Relaxed structures from a DFT study of chd adsorbed on Si-terminated Mo5Si3(110)

They can include metastable forms and reference structures, such as a clean host or a free molecule. Learned potentials proposed many of the starting structures, and made any amorphous part.

A slab (C6H8Mo30Si24), relaxed in rev-vdW-DF2 with the first 21 atoms held:
68
Lattice="10.0396 0 0 -0.743 10.012 0 0 0 25" pbc="T T F"
Si 9.141 0.834 6
Si 7.344 2.503 6
Si 5.547 4.172 6
Si 3.75 5.84 6
Si 1.953 7.509 6
Si 0.156 9.178 6
Mo 6.842 0.161 7.01
Mo 1.4 1.508 7.01
Mo 3.248 3.498 7.01
Mo 7.846 4.845 7.01
Mo -0.346 6.835 7.01
Mo 4.251 8.183 7.01
Si 4.121 0.834 7.129
Si 0.527 4.172 7.129
Si 6.973 7.509 7.129
Mo 8.93 2.409 8.058
Mo 5.758 2.597 8.058
Mo 5.335 5.746 8.058
Mo 2.164 5.935 8.058
Mo 1.741 9.083 8.058
Mo 8.61 9.272 8.058
Mo 5.006 0.019 9.436
Si 0.775 0.807 9.384
Si 7.486 0.816 9.378
Mo 3.241 1.653 9.434
Mo 1.404 3.347 9.412
Si 3.861 4.182 9.377
Si 7.223 4.177 9.377
Mo -0.35 5.005 9.423
Mo 7.865 6.692 9.413
Si 0.291 7.524 9.407
Si 3.603 7.511 9.385
Mo 6.089 8.324 9.41
Mo 8.926 2.435 10.717
Mo 5.736 2.572 10.731
Mo 5.36 5.748 10.724
Mo 2.161 5.912 10.771
Mo 1.769 9.114 10.827
Mo 8.598 9.257 10.784
Mo 6.838 0.156 11.731
Mo 1.41 1.597 11.699
Mo 3.244 3.494 11.73
Mo 7.838 4.832 11.742
Mo 4.355 8.207 11.704
Si 0.528 4.168 11.776
Mo -0.382 6.787 11.815
Si 6.981 7.511 11.765
Si 4.117 0.84 11.86
Si 9.159 0.913 12.751
Si 7.332 2.504 12.768
Si 5.549 4.157 12.768
Si 3.82 5.857 12.755
Si 2.098 7.535 12.78
Si 0.156 9.288 12.8
H 0.779 5.376 14.163
C 0.328 6.371 14.229
H 7.608 8.178 14.247
H 8.414 5.544 14.259
C 8.985 6.483 14.28
C 1.265 7.506 14.517
C 0.499 8.826 14.644
C 8.297 7.662 14.937
H 1.165 9.612 15.037
H 1.944 7.294 15.36
C 9.297 8.665 15.528
H 7.652 7.257 15.737
H 8.802 9.638 15.679
H -0.409 8.314 16.523

A slab (C6H8Mo30Si24), relaxed in rev-vdW-DF2 with the first 21 atoms held:
68
Lattice="10.0396 0 0 -0.743 10.012 0 0 0 25" pbc="T T F"
Si 9.141 0.834 6
Si 7.344 2.503 6
Si 5.547 4.172 6
Si 3.75 5.84 6
Si 1.953 7.509 6
Si 0.156 9.178 6
Mo 6.842 0.161 7.01
Mo 1.4 1.508 7.01
Mo 3.248 3.498 7.01
Mo 7.846 4.845 7.01
Mo -0.346 6.835 7.01
Mo 4.251 8.183 7.01
Si 4.121 0.834 7.129
Si 0.527 4.172 7.129
Si 6.973 7.509 7.129
Mo 8.93 2.409 8.058
Mo 5.758 2.597 8.058
Mo 5.335 5.746 8.058
Mo 2.164 5.935 8.058
Mo 1.741 9.083 8.058
Mo 8.61 9.272 8.058
Mo 5.002 0.017 9.434
Si 0.779 0.812 9.385
Si 7.479 0.823 9.376
Mo 3.242 1.656 9.436
Mo 1.405 3.35 9.41
Si 3.853 4.189 9.378
Si 7.224 4.175 9.378
Mo -0.355 5.001 9.413
Mo 7.868 6.696 9.423
Si 0.293 7.522 9.407
Si 3.598 7.508 9.384
Mo 6.084 8.323 9.412
Mo 8.929 2.433 10.724
Mo 5.735 2.573 10.731
Mo 5.361 5.745 10.717
Mo 2.148 5.921 10.784
Mo 1.768 9.112 10.828
Mo 8.586 9.267 10.771
Mo 6.838 0.156 11.729
Mo 1.417 1.614 11.704
Mo 3.243 3.493 11.731
Mo 7.833 4.838 11.743
Mo 4.338 8.199 11.7
Si 0.527 4.18 11.764
Mo -0.395 6.797 11.815
Si 6.967 7.51 11.775
Si 4.126 0.83 11.86
Si 9.152 0.906 12.754
Si 7.328 2.505 12.768
Si 5.549 4.16 12.768
Si 3.826 5.864 12.751
Si 2.06 7.515 12.8
Si 0.171 9.325 12.78
H 1.123 4.851 14.243
C 9.173 7.48 14.228
H 8.15 7.863 14.161
H 8.477 5.477 14.26
C 9.377 6.108 14.279
C 0.201 8.492 14.517
C 1.571 7.817 14.645
C 0.56 5.501 14.934
H 2.308 8.535 15.043
H -0.056 9.154 15.361
C 1.493 6.565 15.526
H 0.202 4.827 15.733
H 2.497 6.137 15.677
H 1.121 6.873 16.521

A slab (C6H8Mo30Si24), relaxed in rev-vdW-DF2 with the first 21 atoms held:
68
Lattice="10.0396 0 0 -0.743 10.012 0 0 0 25" pbc="T T F"
Si 9.141 0.834 6
Si 7.344 2.503 6
Si 5.547 4.172 6
Si 3.75 5.84 6
Si 1.953 7.509 6
Si 0.156 9.178 6
Mo 6.842 0.161 7.01
Mo 1.4 1.508 7.01
Mo 3.248 3.498 7.01
Mo 7.846 4.845 7.01
Mo -0.346 6.835 7.01
Mo 4.251 8.183 7.01
Si 4.121 0.834 7.129
Si 0.527 4.172 7.129
Si 6.973 7.509 7.129
Mo 8.93 2.409 8.058
Mo 5.758 2.597 8.058
Mo 5.335 5.746 8.058
Mo 2.164 5.935 8.058
Mo 1.741 9.083 8.058
Mo 8.61 9.272 8.058
Mo 4.996 0.012 9.433
Si 0.758 0.85 9.379
Si 7.456 0.865 9.382
Mo 3.237 1.647 9.436
Mo 1.415 3.364 9.429
Si 7.191 4.144 9.373
Si 3.905 4.163 9.388
Mo -0.361 4.987 9.42
Mo 7.853 6.687 9.419
Si 0.28 7.508 9.376
Si 3.646 7.491 9.377
Mo 6.103 8.336 9.429
Mo 2.14 5.92 10.722
Mo 1.756 9.099 10.731
Mo 8.598 9.249 10.726
Mo 8.963 2.427 10.758
Mo 5.736 2.569 10.836
Mo 5.355 5.779 10.767
Mo 6.839 0.087 11.702
Mo 1.421 1.512 11.727
Mo 3.179 3.489 11.721
Mo 7.89 4.881 11.66
Mo -0.349 6.831 11.731
Mo 4.255 8.205 11.724
Si 0.512 4.181 11.848
Si 6.989 7.489 11.846
Si 4.131 0.84 11.851
Si 3.688 5.833 12.744
Si 9.132 0.782 12.752
Si 7.382 2.486 12.803
Si 5.51 4.214 12.804
Si 1.95 7.517 12.757
Si 0.16 9.178 12.758
H 3.349 2.779 14.5
C 6.851 2.707 14.677
C 5.974 3.983 14.672
H 6.608 4.856 14.905
H 6.685 0.541 15.073
C 6.111 1.474 15.068
H 7.776 2.829 15.268
C 4.796 1.438 15.351
C 3.948 2.668 15.435
H 4.325 0.473 15.56
H 4.18 4.826 15.557
C 4.799 3.917 15.652
H 3.2 2.562 16.238
H 5.198 3.905 16.682

A slab (C6H8Mo30Si24), relaxed in rev-vdW-DF2 with the first 21 atoms held:
68
Lattice="10.0396 0 0 -0.743 10.012 0 0 0 25" pbc="T T F"
Si 9.141 0.834 6
Si 7.344 2.503 6
Si 5.547 4.172 6
Si 3.75 5.84 6
Si 1.953 7.509 6
Si 0.156 9.178 6
Mo 6.842 0.161 7.01
Mo 1.4 1.508 7.01
Mo 3.248 3.498 7.01
Mo 7.846 4.845 7.01
Mo -0.346 6.835 7.01
Mo 4.251 8.183 7.01
Si 4.121 0.834 7.129
Si 0.527 4.172 7.129
Si 6.973 7.509 7.129
Mo 8.93 2.409 8.058
Mo 5.758 2.597 8.058
Mo 5.335 5.746 8.058
Mo 2.164 5.935 8.058
Mo 1.741 9.083 8.058
Mo 8.61 9.272 8.058
Mo 5 0.012 9.419
Si 0.78 0.841 9.366
Si 7.454 0.836 9.377
Mo 3.25 1.67 9.424
Mo 1.426 3.363 9.42
Si 3.887 4.187 9.416
Si 7.193 4.174 9.389
Mo -0.357 4.986 9.418
Mo 7.85 6.689 9.435
Si 0.283 7.495 9.377
Si 3.631 7.484 9.391
Mo 6.089 8.322 9.437
Mo 8.97 2.411 10.686
Mo 1.742 9.125 10.686
Mo 8.589 9.249 10.724
Mo 5.745 2.573 10.781
Mo 5.357 5.771 10.838
Mo 2.145 5.92 10.781
Mo 6.839 0.155 11.739
Mo 1.39 1.494 11.713
Mo 7.936 4.875 11.719
Mo -0.348 6.832 11.737
Mo 4.275 8.268 11.728
Si 4.122 0.837 11.803
Mo 3.2 3.44 11.815
Si 0.535 4.173 11.796
Si 6.979 7.512 11.856
Si 7.467 2.528 12.692
Si 1.97 7.638 12.691
Si 9.158 0.833 12.753
Si 5.67 4.16 12.796
Si 3.713 5.954 12.809
Si 0.152 9.193 12.752
C 3.874 3.066 14.426
H 1.777 3.54 14.416
C 2.8 3.919 14.36
H 3.736 1.984 14.47
C 5.231 3.657 14.621
C 3.086 5.375 14.561
H 2.145 5.93 14.699
H 5.957 2.871 14.875
H 6.157 5.478 15.353
C 5.325 4.816 15.645
C 4.014 5.611 15.761
H 4.217 6.688 15.868
H 5.593 4.398 16.628
H 3.466 5.296 16.666
